Relaxed point defects in AlInCu2O4 (P2/c)

Each is one defect in a periodic cell, named by the atoms that it adds and removes. Nearby atoms may have rearranged, and its site needn't be the most stable one. Unless it was free, the lattice is the bulk crystal's, which may come from another functional.

One interstitial Al atom (Al13Cu24In12O48, charge +2, atomic moments summing to 0.9 μB), loosely relaxed in r2SCAN:
97
Lattice="7.5457 6.2289 -5.0298 7.5457 -6.2289 -5.0298 -10.3872 0 -5.0289" pbc="T T T"
Al 4.282 0.719 -13.833
O 3.028 -0.637 -13.192
O 4.727 0.621 -11.93
O 4.663 -2.156 -11.727
Al 9.47 -0.688 -11.355
Cu 6.492 0.648 -11.364
Al 3.464 -0.74 -11.298
Cu 0.505 0.627 -11.314
In 3.493 2.303 -11.317
Cu 0.51 4.116 -11.314
Cu 0.466 -2.121 -11.219
O 2.249 -2.156 -10.703
O 2.27 0.623 -10.696
O 8.242 0.667 -10.736
O 9.94 -0.597 -9.47
O 3.886 -0.76 -9.378
O -2.031 -0.609 -9.448
O -2.034 5.616 -9.442
O 9.925 2.191 -9.275
O -2.036 -4.066 -9.213
O 3.89 -3.915 -9.217
O 3.927 2.149 -9.213
O -2.067 2.168 -9.233
Cu 5.754 -0.31 -9.065
Cu -0.232 -3.981 -8.871
Al 2.55 -2.245 -8.865
Cu -0.258 -0.668 -8.875
In -3.198 -2.287 -8.776
In 8.742 -2.284 -8.839
Cu 11.683 -0.621 -8.824
Al -3.267 0.744 -8.808
Al 2.708 0.683 -8.825
Al 8.724 0.752 -8.837
Cu -0.275 2.107 -8.847
Cu 5.715 2.214 -8.835
In -3.253 3.945 -8.818
In 2.688 3.957 -8.824
Cu -0.276 5.659 -8.834
O 1.57 -3.834 -8.495
O -4.451 -4.052 -8.4
O 1.509 2.131 -8.425
O -4.475 2.185 -8.401
O 7.502 2.188 -8.429
O 1.516 -0.779 -8.284
O -4.486 -0.609 -8.169
O 7.464 -0.588 -8.23
O 1.472 5.681 -8.206
In 5.306 -2.399 -7.828
O 3.167 -5.542 -6.955
O 3.151 0.602 -6.954
O 3.153 -2.181 -6.945
O -2.814 0.666 -6.907
O 9.148 0.651 -6.942
O -2.828 -2.146 -6.673
O 9.079 -2.145 -6.72
O 3.118 4.093 -6.734
O 9.115 4.075 -6.71
In 1.911 -3.896 -6.366
Al 1.932 -0.736 -6.372
Cu 4.915 -5.562 -6.304
In 7.949 -3.947 -6.295
Cu -1.036 -2.123 -6.288
Al -4.033 -0.693 -6.282
Al 7.909 -0.685 -6.301
Cu -7.038 0.633 -6.284
Cu -1.051 0.628 -6.333
Cu 4.895 0.609 -6.292
In -4.112 2.342 -6.292
In 1.921 2.305 -6.328
In 7.895 2.312 -6.31
Cu -1.086 4.1 -6.285
Cu 4.906 4.122 -6.312
O 6.65 -2.169 -5.865
O -5.243 -2.138 -5.886
O 0.76 -2.146 -5.9
O 0.713 4.088 -5.907
O 6.693 4.083 -5.9
O 6.67 -5.583 -5.682
O 0.705 0.611 -5.72
O 6.652 0.632 -5.686
O -5.283 0.658 -5.66
Cu 4.641 -2.123 -5.474
O 2.427 -0.64 -4.453
O -3.584 -0.582 -4.396
O 2.364 2.157 -4.229
Cu -1.772 1.806 -4.122
Cu 4.163 -4.057 -3.832
In 1.179 -2.286 -3.788
Cu -1.834 -0.685 -3.792
Al 1.175 0.708 -3.814
Al -4.829 0.797 -3.796
Cu 4.14 2.162 -3.806
Cu 4.132 -0.57 -3.707
O -0.031 2.138 -3.414
O -0.079 -0.632 -3.184
O 1.613 0.619 -1.918
Al 0.359 -0.716 -1.279

One interstitial In atom (Al12Cu24In13O48, charge +3), loosely relaxed in r2SCAN:
97
Lattice="7.5457 6.2289 -5.0298 7.5457 -6.2289 -5.0298 -10.3872 0 -5.0289" pbc="T T T"
Al 4.294 0.711 -13.82
O 3.042 -0.63 -13.194
Cu 0.811 -2.236 -12.398
O 4.758 0.625 -11.942
O 4.671 -2.164 -11.701
Al 3.521 -0.702 -11.306
Al 9.482 -0.721 -11.329
Cu 0.548 0.609 -11.324
Cu 6.508 0.624 -11.316
In 3.534 2.299 -11.304
Cu 0.54 4.091 -11.308
O 2.26 -2.179 -10.82
O 2.279 0.608 -10.681
O 8.254 0.633 -10.693
In 0.26 -2.208 -9.966
O -1.965 -0.621 -9.379
O 4.018 -0.596 -9.43
O 9.945 -0.625 -9.443
O -2.006 5.6 -9.407
O -2.017 -4.076 -9.191
O 3.981 -4.115 -9.209
O -2.037 2.167 -9.185
O 3.943 2.157 -9.201
O 9.925 2.157 -9.186
Cu 11.731 -0.543 -8.929
In -3.272 -2.295 -8.773
In 8.674 -2.303 -8.84
Cu 5.772 -0.595 -8.797
Al -3.25 0.731 -8.781
Al 2.751 0.729 -8.795
Al 8.726 0.724 -8.79
Cu 5.728 2.128 -8.773
Cu -0.258 2.194 -8.778
In -3.251 3.934 -8.797
In 2.747 3.93 -8.797
Cu -0.261 5.563 -8.797
Cu -0.267 -4.294 -8.662
In 3.081 -2.302 -8.674
Cu -0.32 -0.349 -8.472
O -4.437 -4.07 -8.387
O 1.554 -4.011 -8.402
O 1.524 2.147 -8.397
O 7.518 2.144 -8.373
O -4.456 2.165 -8.381
O 1.536 -0.68 -8.174
O -4.472 -0.615 -8.16
O 1.484 5.615 -8.187
O 7.514 -0.647 -8.15
O 3.178 -5.591 -6.919
O -2.778 0.63 -6.893
O 3.194 0.61 -6.91
O 9.189 0.613 -6.885
O -2.803 -2.16 -6.689
O 9.253 -2.192 -6.654
O 3.142 4.07 -6.695
O 9.14 4.064 -6.672
O 3.206 -2.167 -6.596
Cu 4.935 -5.595 -6.294
In 7.9 -3.962 -6.293
In 1.957 -3.934 -6.255
Cu -1.023 -2.126 -6.266
Al -4.015 -0.726 -6.267
Al 7.94 -0.696 -6.281
Cu -7.008 0.627 -6.277
Cu 4.954 0.624 -6.281
In -4.033 2.281 -6.276
In 1.954 2.296 -6.293
In 7.932 2.302 -6.27
Cu -1.076 4.094 -6.273
Cu 4.934 4.096 -6.293
Cu 4.996 -2.117 -6.197
Al 1.977 -0.725 -6.239
Cu -1.047 0.647 -6.217
O -5.22 -2.165 -5.874
O 0.765 -2.16 -5.87
O 6.805 -2.157 -5.86
O 0.721 4.067 -5.904
O 6.719 4.067 -5.866
O 0.724 0.626 -5.653
O 6.684 -5.607 -5.643
O -5.265 0.632 -5.644
O 6.71 0.618 -5.636
O -3.564 -0.638 -4.388
O 2.417 -0.628 -4.368
O 2.381 2.161 -4.184
Cu 4.167 -4.072 -3.771
Cu -1.814 -0.638 -3.75
Cu 4.167 -0.645 -3.756
Al -4.794 0.699 -3.768
Al 1.185 0.707 -3.754
Cu -1.778 2.061 -3.792
Cu 4.165 2.107 -3.807
In 1.169 -2.302 -3.749
O -0.011 2.161 -3.36
O -0.06 -0.625 -3.132
O 1.631 0.633 -1.858
Al 0.384 -0.73 -1.247

One interstitial In atom (Al12Cu24In13O48, charge +1), loosely relaxed in r2SCAN:
97
Lattice="7.5457 6.2289 -5.0298 7.5457 -6.2289 -5.0298 -10.3872 0 -5.0289" pbc="T T T"
Al 4.298 0.704 -13.832
O 3.067 -0.623 -13.218
Cu 0.751 -2.112 -12.059
O 4.77 0.619 -11.939
O 4.746 -2.158 -11.743
Al 3.544 -0.718 -11.312
Al 9.514 -0.729 -11.319
Cu 0.557 0.622 -11.328
Cu 6.513 0.601 -11.281
In 3.539 2.294 -11.309
Cu 0.559 4.101 -11.304
O 2.356 -2.162 -10.953
O 2.298 0.625 -10.686
O 8.273 0.622 -10.689
In -0.05 -2.398 -9.701
O -2.009 -0.601 -9.402
O 3.99 -0.627 -9.426
O 9.951 -0.638 -9.43
O -1.988 5.574 -9.422
O -2.054 -4.104 -9.196
O 3.948 -4.076 -9.198
O -2.023 2.18 -9.196
O 3.967 2.153 -9.209
O 9.929 2.157 -9.194
Cu 11.724 -0.595 -8.878
Cu 5.728 -4.126 -8.799
In -3.293 -2.293 -8.789
In 2.817 -2.292 -8.773
In 8.64 -2.298 -8.844
Cu 5.732 -0.598 -8.791
Al -3.25 0.736 -8.796
Al 2.76 0.731 -8.793
Al 8.727 0.721 -8.802
Cu 5.749 2.129 -8.788
Cu -0.237 2.27 -8.785
In -3.258 3.928 -8.809
In 2.793 3.927 -8.792
Cu -0.233 5.45 -8.807
Cu -0.318 -4.574 -8.477
Cu -0.31 -0.201 -8.529
O -4.449 -4.077 -8.381
O -4.449 2.166 -8.387
O 1.552 2.189 -8.39
O 7.534 2.163 -8.384
O 1.558 -4.137 -8.33
O -4.478 -0.609 -8.162
O 7.48 -0.608 -8.175
O 1.517 5.563 -8.179
O 1.539 -0.572 -8.133
O 3.213 -5.633 -6.9
O -2.772 0.636 -6.902
O 9.189 0.619 -6.906
O 3.224 0.654 -6.894
O 9.155 -2.166 -6.756
O -2.804 -2.158 -6.701
O 3.187 -2.15 -6.674
O 3.179 4.06 -6.681
O 9.164 4.067 -6.697
Cu 4.96 -5.647 -6.286
In 7.897 -3.955 -6.302
In 2.003 -3.939 -6.259
Cu -1.013 -2.125 -6.294
Cu 4.972 -2.101 -6.275
Al -4.01 -0.715 -6.277
Al 1.983 -0.706 -6.268
Al 7.928 -0.694 -6.3
Cu -6.997 0.622 -6.278
Cu 4.97 0.66 -6.286
In -4 2.297 -6.279
In 1.98 2.299 -6.278
In 7.967 2.305 -6.28
Cu -1.016 4.088 -6.338
Cu 4.966 4.085 -6.29
Cu -1.037 0.653 -6.229
O -5.201 -2.161 -5.869
O 0.776 -2.157 -5.882
O 6.762 -2.149 -5.876
O 0.758 4.064 -5.906
O 6.749 4.06 -5.885
O 6.704 -5.626 -5.656
O 6.713 0.649 -5.659
O -5.246 0.629 -5.649
O 0.73 0.642 -5.647
O -3.545 -0.629 -4.395
O 2.419 -0.619 -4.386
O 2.368 2.177 -4.165
In 1.175 -2.292 -3.774
Cu -1.799 -0.63 -3.762
Cu 4.161 -0.611 -3.752
Al -4.788 0.698 -3.761
Al 1.185 0.718 -3.759
Cu 4.159 -4.095 -3.748
Cu 4.145 2.17 -3.736
O -0.04 2.144 -3.366
O -0.05 -0.629 -3.138
O 1.634 0.633 -1.868
Al 0.409 -0.732 -1.256

One interstitial In atom (Al12Cu24In13O48, charge +2, atomic moments summing to 0.9 μB), loosely relaxed in r2SCAN:
97
Lattice="7.5457 6.2289 -5.0298 7.5457 -6.2289 -5.0298 -10.3872 0 -5.0289" pbc="T T T"
Al 4.293 0.709 -13.824
O 3.047 -0.628 -13.204
Cu 0.817 -2.226 -12.31
O 4.757 0.621 -11.941
O 4.693 -2.161 -11.716
Al 3.521 -0.709 -11.308
Al 9.493 -0.722 -11.325
Cu 0.548 0.623 -11.323
Cu 6.509 0.621 -11.313
In 3.532 2.297 -11.302
Cu 0.545 4.092 -11.307
O 2.293 -2.174 -10.866
O 2.284 0.615 -10.678
O 8.259 0.632 -10.693
In 0.164 -2.271 -9.924
O -1.987 -0.607 -9.388
O 4.001 -0.608 -9.428
O 9.942 -0.63 -9.439
O -2.002 5.589 -9.411
O -2.037 -4.099 -9.19
O 3.974 -4.101 -9.205
O -2.034 2.172 -9.19
O 3.95 2.156 -9.202
O 9.927 2.155 -9.186
Cu 11.724 -0.558 -8.915
In -3.257 -2.297 -8.773
In 8.646 -2.298 -8.845
Cu 5.749 -0.585 -8.797
Al -3.25 0.729 -8.788
Al 2.752 0.73 -8.789
Al 8.722 0.724 -8.794
Cu 5.734 2.139 -8.781
Cu -0.253 2.215 -8.783
In -3.254 3.931 -8.801
In 2.759 3.927 -8.798
Cu -0.254 5.536 -8.792
In 2.987 -2.302 -8.698
Cu -0.276 -4.37 -8.612
Cu -0.312 -0.314 -8.494
O -4.441 -4.069 -8.381
O 1.571 -4.068 -8.363
O -4.452 2.162 -8.383
O 1.531 2.161 -8.391
O 7.523 2.158 -8.38
O -4.47 -0.62 -8.159
O 7.491 -0.623 -8.165
O 1.497 5.596 -8.182
O 1.549 -0.637 -8.145
O 3.194 -5.612 -6.907
O -2.776 0.632 -6.896
O 3.209 0.634 -6.897
O 9.185 0.617 -6.895
O -2.801 -2.161 -6.685
O 9.199 -2.178 -6.725
O 3.153 4.066 -6.691
O 9.146 4.065 -6.679
O 3.205 -2.16 -6.615
Cu 4.946 -5.62 -6.291
In 7.903 -3.957 -6.292
In 1.977 -3.937 -6.253
Cu -1.018 -2.127 -6.263
Al -4.014 -0.724 -6.27
Al 7.933 -0.695 -6.293
Cu -7.003 0.623 -6.273
Cu 4.961 0.639 -6.28
In -4.022 2.285 -6.276
In 1.963 2.297 -6.285
In 7.941 2.302 -6.276
Cu -1.059 4.094 -6.298
Cu 4.944 4.094 -6.295
Cu 4.99 -2.11 -6.209
Al 1.983 -0.716 -6.247
Cu -1.043 0.646 -6.22
O -5.216 -2.164 -5.871
O 0.773 -2.159 -5.871
O 6.792 -2.153 -5.859
O 0.731 4.067 -5.908
O 6.728 4.066 -5.874
O 6.691 -5.614 -5.649
O -5.256 0.63 -5.644
O 0.727 0.632 -5.649
O 6.709 0.632 -5.647
O -3.558 -0.636 -4.388
O 2.42 -0.623 -4.371
O 2.375 2.17 -4.176
Cu 4.165 -4.077 -3.76
In 1.175 -2.297 -3.758
Cu -1.808 -0.642 -3.754
Cu 4.169 -0.639 -3.752
Al -4.79 0.699 -3.761
Al 1.186 0.711 -3.755
Cu -1.791 2.077 -3.783
Cu 4.16 2.123 -3.792
O -0.021 2.15 -3.36
O -0.056 -0.627 -3.133
O 1.633 0.632 -1.862
Al 0.392 -0.728 -1.248

O in place of one Cu atom (Al12Cu23In12O49, charge -1), loosely relaxed in r2SCAN:
96
Lattice="7.5457 6.2289 -5.0298 7.5457 -6.2289 -5.0298 -10.3872 0 -5.0289" pbc="T T T"
Al 4.307 0.716 -13.833
O 3.097 -0.644 -13.215
O 4.775 0.631 -11.955
O 4.736 -2.158 -11.715
Cu 0.539 -2.126 -11.341
Cu 6.506 -2.1 -11.263
Al 3.532 -0.717 -11.316
Al 9.511 -0.712 -11.313
Cu 0.552 0.609 -11.32
Cu 6.525 0.636 -11.325
In 3.543 2.292 -11.3
O 2.323 -2.154 -10.917
O 2.314 0.63 -10.702
O 8.274 0.639 -10.684
O -2.095 -0.619 -9.465
O 4.007 -0.627 -9.449
O 9.964 -0.622 -9.426
O -1.991 5.616 -9.437
O -2.049 -4.056 -9.211
O 3.923 -4.048 -9.195
O -2.027 2.137 -9.194
O 3.952 2.171 -9.201
O 9.913 2.165 -9.201
O -0.64 -0.559 -9.003
Cu -0.264 -4.103 -8.787
Cu 5.718 -4.085 -8.806
In -3.281 -2.308 -8.797
In 2.681 -2.26 -8.793
In 8.736 -2.297 -8.805
Cu 5.745 -0.63 -8.838
Cu 11.718 -0.635 -8.786
Al 2.751 0.708 -8.777
Al 8.724 0.728 -8.797
Al -3.273 0.77 -8.79
Cu -0.157 1.293 -8.79
Cu 5.733 2.146 -8.774
In -3.174 3.916 -8.795
In 2.688 3.918 -8.808
Cu -0.246 5.661 -8.801
O -4.449 -4.079 -8.381
O 1.525 -4.072 -8.386
O -4.46 2.186 -8.376
O 1.531 2.153 -8.398
O 7.52 2.163 -8.36
O -4.484 -0.612 -8.179
O 7.486 -0.628 -8.194
O 1.499 5.614 -8.169
O 1.63 -0.61 -8.125
O 3.195 -5.597 -6.91
O -2.802 0.635 -6.904
O 9.176 0.615 -6.919
O 3.231 0.682 -6.857
O -2.819 -2.154 -6.708
O 3.179 -2.186 -6.66
O 9.13 -2.154 -6.7
O 3.157 4.077 -6.698
O 9.147 4.087 -6.708
Cu 4.949 -5.605 -6.294
In 1.965 -3.923 -6.284
In 7.944 -3.926 -6.288
Cu -6.99 -2.101 -6.348
Cu -1.033 -2.134 -6.286
Cu 4.953 -2.143 -6.278
Al -4.02 -0.71 -6.281
Al 1.969 -0.71 -6.309
Al 7.919 -0.713 -6.335
Cu -7.01 0.637 -6.294
Cu -1.042 0.631 -6.277
Cu 4.962 0.674 -6.262
In -4.024 2.312 -6.27
In 1.923 2.299 -6.309
Cu 4.951 4.1 -6.289
In 7.998 2.299 -6.248
O -5.218 -2.155 -5.896
O 0.753 -2.164 -5.879
O 6.736 -2.155 -5.883
O 0.755 4.087 -5.872
O 6.744 4.073 -5.875
O 6.699 -5.591 -5.664
O -5.261 0.636 -5.656
O 0.713 0.63 -5.65
O 6.703 0.632 -5.668
O -3.589 -0.634 -4.391
O 2.397 -0.627 -4.392
O 2.362 2.165 -4.19
In 1.147 -2.29 -3.781
Cu -1.83 -0.619 -3.777
Cu 4.144 -0.614 -3.76
Al -4.811 0.726 -3.767
Al 1.163 0.723 -3.783
Cu 4.143 2.149 -3.759
Cu 4.145 -4.115 -3.73
O -0.037 2.171 -3.361
O -0.077 -0.617 -3.143
O 1.622 0.637 -1.889
Al 0.386 -0.713 -1.262

O in place of one Al atom (Al11Cu24In12O49, charge -3, atomic moments summing to 2 μB), loosely relaxed in r2SCAN:
96
Lattice="7.5457 6.2289 -5.0298 7.5457 -6.2289 -5.0298 -10.3872 0 -5.0289" pbc="T T T"
O 2.914 -0.55 -12.924
O 4.736 -2.122 -11.746
O 4.807 0.618 -11.564
In 3.583 2.251 -11.43
Al 9.514 -0.705 -11.328
Cu 0.56 0.624 -11.305
Cu 0.552 -2.137 -11.22
Al 3.561 -0.671 -11.248
Cu 6.542 0.645 -11.188
O 2.346 -2.177 -10.808
O 8.312 0.654 -10.706
O 2.264 0.672 -10.593
O -1.86 5.312 -9.622
O 9.936 -0.599 -9.419
O -1.962 -0.545 -9.432
O 3.968 -0.625 -9.319
O 4.006 -4.059 -9.185
O -1.857 -3.746 -9.243
O -2.048 2.239 -9.189
O 3.924 2.211 -9.196
O 9.898 2.159 -9.224
In 2.69 3.946 -8.864
In -3.503 4.21 -8.886
Cu -0.237 5.519 -8.867
Cu 5.787 -4.098 -8.756
Cu -0.141 -3.908 -8.841
In 2.779 -2.282 -8.761
In 8.745 -2.295 -8.771
In -3.198 -2.245 -8.796
Cu -0.218 -0.586 -8.784
Cu 5.737 -0.597 -8.758
Al 8.711 0.731 -8.808
Al -3.188 0.791 -8.79
Al 2.749 0.764 -8.785
Cu 5.709 2.158 -8.764
Cu -0.284 2.218 -8.736
Cu 11.657 -0.635 -8.64
O 1.614 -4.053 -8.371
O 7.51 2.151 -8.387
O -4.579 -3.703 -8.345
O -4.38 2.146 -8.32
O 1.513 2.185 -8.35
O -4.421 -0.552 -8.167
O 7.502 -0.608 -8.173
O 1.501 5.647 -8.189
O 1.529 -0.598 -8.133
O 3.217 -5.6 -6.916
O -2.714 0.645 -6.882
O 9.203 0.645 -6.924
O 3.23 0.674 -6.894
O 9.232 4.045 -6.846
O 3.147 4.104 -6.787
O -2.773 -2.11 -6.66
O 3.202 -2.139 -6.662
O 9.172 -2.137 -6.695
Cu 5.011 -5.608 -6.452
Cu -6.933 -2.11 -6.412
Cu 4.981 4.125 -6.424
In 2.015 -3.93 -6.284
Cu -0.99 -2.094 -6.307
Cu 4.993 -2.078 -6.29
Al -3.97 -0.691 -6.287
Al 2.004 -0.682 -6.276
Al 7.967 -0.698 -6.282
Cu -0.971 0.644 -6.279
Cu -6.94 0.653 -6.316
Cu 4.997 0.66 -6.305
In 2 2.349 -6.272
In -3.914 2.354 -6.28
Cu -1.017 4.134 -6.346
In 7.931 -3.996 -6.164
In 8.033 2.348 -6.247
O 6.793 4.05 -6.093
O 6.738 -5.672 -5.974
O -5.18 -2.116 -5.9
O 0.801 -2.145 -5.923
O 6.769 -2.107 -5.903
O 0.767 4.094 -5.864
O -5.197 0.674 -5.657
O 0.776 0.665 -5.664
O 6.74 0.675 -5.67
O 4.642 3.962 -4.513
O -3.55 -0.609 -4.383
O 2.463 -0.614 -4.418
O 2.415 2.167 -4.184
In 1.141 -2.299 -3.828
Cu -1.789 -0.622 -3.771
Cu 4.21 -0.559 -3.762
Al -4.773 0.734 -3.778
Al 1.222 0.741 -3.766
Cu 4.231 2.203 -3.761
Cu 4.099 -3.93 -3.7
O 0.003 -0.616 -3.259
O 0.03 2.185 -3.337
O 1.708 0.63 -1.925
Al 0.457 -0.728 -1.296

O in place of one Al atom (Al11Cu24In12O49, charge -2, atomic moments summing to 1 μB), loosely relaxed in r2SCAN:
96
Lattice="7.5457 6.2289 -5.0298 7.5457 -6.2289 -5.0298 -10.3872 0 -5.0289" pbc="T T T"
O 2.926 -0.542 -12.938
O 4.737 -2.125 -11.741
O 4.805 0.606 -11.578
In 3.588 2.246 -11.433
Al 9.518 -0.704 -11.326
Cu 0.558 0.619 -11.305
Cu 0.55 -2.141 -11.215
Al 3.56 -0.676 -11.238
Cu 6.54 0.634 -11.194
O 2.346 -2.174 -10.817
O 8.311 0.646 -10.702
O 2.262 0.665 -10.601
O -1.844 5.328 -9.626
O 9.953 -0.594 -9.406
O -1.963 -0.544 -9.436
O 3.968 -0.629 -9.321
O 4.01 -4.063 -9.185
O -1.856 -3.745 -9.241
O -2.05 2.246 -9.191
O 3.927 2.207 -9.201
O 9.897 2.158 -9.222
In 2.696 3.941 -8.866
In -3.449 4.212 -8.867
Cu -0.222 5.52 -8.87
Cu 5.79 -4.099 -8.757
Cu -0.141 -3.908 -8.843
In 2.776 -2.286 -8.757
In 8.738 -2.291 -8.768
In -3.202 -2.248 -8.799
Cu -0.22 -0.588 -8.786
Cu 5.738 -0.599 -8.764
Al 8.708 0.733 -8.806
Al -3.186 0.791 -8.795
Al 2.747 0.761 -8.785
Cu 5.708 2.147 -8.769
Cu -0.285 2.22 -8.743
Cu 11.664 -0.613 -8.615
O 1.614 -4.057 -8.373
O 1.512 2.187 -8.36
O 7.504 2.152 -8.384
O -4.586 -3.708 -8.345
O -4.386 2.163 -8.338
O 7.501 -0.605 -8.175
O -4.427 -0.544 -8.173
O 1.512 5.637 -8.186
O 1.526 -0.599 -8.137
O 3.222 -5.602 -6.913
O -2.72 0.65 -6.889
O 9.206 0.645 -6.923
O 3.227 0.676 -6.896
O 9.225 4.043 -6.845
O 3.159 4.098 -6.773
O -2.778 -2.11 -6.664
O 3.201 -2.142 -6.659
O 9.175 -2.138 -6.696
Cu 5.014 -5.61 -6.455
Cu -6.94 -2.11 -6.411
Cu 4.974 4.132 -6.375
In 2.007 -3.931 -6.285
Cu -0.995 -2.095 -6.31
Cu 4.992 -2.081 -6.293
Al -3.973 -0.692 -6.29
Al 2.002 -0.685 -6.279
Al 7.966 -0.702 -6.282
Cu -6.941 0.646 -6.313
Cu -0.976 0.641 -6.283
Cu 4.995 0.657 -6.312
In 1.978 2.342 -6.285
In 8.03 2.345 -6.252
In -3.915 2.352 -6.279
Cu -1.014 4.142 -6.339
In 7.933 -3.995 -6.161
O 6.781 4.05 -6.063
O 6.736 -5.675 -5.973
O -5.187 -2.117 -5.903
O 0.795 -2.145 -5.921
O 6.766 -2.108 -5.905
O 0.774 4.096 -5.861
O -5.198 0.675 -5.662
O 0.77 0.661 -5.662
O 6.736 0.677 -5.674
O 4.631 4.01 -4.469
O -3.548 -0.613 -4.383
O 2.464 -0.612 -4.418
O 2.424 2.174 -4.194
In 1.138 -2.3 -3.83
Cu -1.789 -0.617 -3.774
Cu 4.209 -0.552 -3.768
Al -4.771 0.732 -3.777
Al 1.221 0.738 -3.767
Cu 4.236 2.222 -3.791
Cu 4.095 -3.95 -3.694
O -0.003 -0.621 -3.252
O 0.033 2.181 -3.339
O 1.713 0.632 -1.929
Al 0.458 -0.724 -1.298

O in place of one In atom (Al12Cu24In11O49, charge -3, atomic moments summing to 2 μB), relaxed in r2SCAN:
96
Lattice="7.5457 6.2289 -5.0298 7.5457 -6.2289 -5.0298 -10.3872 0 -5.0289" pbc="T T T"
Al 4.364 0.7 -13.795
O 3.106 -0.694 -13.172
O 4.843 0.568 -11.891
O 4.753 -2.179 -11.682
In 3.704 2.414 -11.473
Cu 0.591 0.671 -11.354
Cu 0.575 -2.101 -11.314
Al 3.567 -0.695 -11.296
Al 9.524 -0.714 -11.311
Cu 6.614 0.652 -11.317
Cu 0.567 4.122 -11.342
O 2.351 -2.145 -10.891
O 2.34 0.676 -10.716
O 8.378 0.698 -10.691
O -1.941 -0.518 -9.457
O 3.982 -0.612 -9.404
O 9.991 -0.634 -9.41
O -1.978 5.51 -9.408
O 3.964 2.177 -9.259
O 3.964 -4.029 -9.183
O -2.024 2.184 -9.196
O -1.919 -4.254 -9.129
O 9.918 2.19 -9.061
Cu 5.759 -4.06 -8.783
In 2.69 -2.265 -8.796
Cu -0.254 -0.56 -8.809
Cu 5.743 -0.594 -8.786
Al -3.231 0.6 -8.79
Al 8.737 0.743 -8.791
Al 2.753 0.774 -8.842
Cu 5.734 2.146 -8.807
Cu 11.755 2.087 -8.755
Cu -0.238 2.168 -8.795
In -3.231 3.9 -8.783
In 2.796 3.947 -8.845
Cu -0.232 5.553 -8.793
Cu -0.187 -4.162 -8.665
In 8.691 -2.282 -8.725
Cu 11.729 -0.676 -8.744
O -4.424 -4.256 -8.353
O -4.433 2.18 -8.376
O 1.553 2.212 -8.392
O 7.508 2.189 -8.372
O 1.613 -4.06 -8.275
O 7.511 -0.566 -8.213
O 1.496 -0.548 -8.188
O 1.507 5.569 -8.174
O -4.513 -0.526 -8.111
O 3.239 -5.73 -6.961
O 9.202 0.64 -6.91
O -2.748 0.664 -6.891
O 3.197 0.709 -6.917
O 3.191 -1.96 -6.762
O 9.188 -2.136 -6.667
O 3.178 4.051 -6.702
O 9.158 4.089 -6.704
O -2.722 -2.083 -6.508
Al -3.965 -0.75 -6.37
Cu 5.004 -5.628 -6.333
Cu -0.948 -2.127 -6.264
Cu 4.973 -2.079 -6.279
Al 1.966 -0.657 -6.283
Cu -1.012 0.643 -6.263
Cu 4.954 0.642 -6.296
In -3.999 2.282 -6.273
In 1.954 2.335 -6.275
In 7.976 2.294 -6.266
Cu -1.012 4.111 -6.251
Cu 4.968 4.12 -6.303
In 2.326 -3.9 -6.191
Al 7.957 -0.726 -6.178
Cu -7.006 0.659 -6.243
In 7.874 -3.807 -6.034
O 6.756 -2.071 -6.046
O 0.855 -2.167 -5.886
O -5.201 -2.147 -5.893
O 6.748 4.064 -5.891
O 0.773 4.097 -5.834
O 6.693 0.673 -5.667
O 6.747 -5.651 -5.644
O 4.511 -3.867 -5.641
O -5.254 0.661 -5.613
O 0.736 0.668 -5.629
O -3.555 -0.586 -4.376
O 2.418 -0.585 -4.367
O 2.378 2.199 -4.164
In 1.148 -2.269 -3.781
Al -4.793 0.718 -3.76
Cu -1.807 -0.582 -3.749
Cu 4.172 -0.578 -3.716
Al 1.188 0.771 -3.692
Cu 4.168 2.15 -3.743
O -0.018 2.18 -3.266
O -0.049 -0.601 -3.128
O 1.63 0.676 -1.833
Al 0.427 -0.697 -1.229
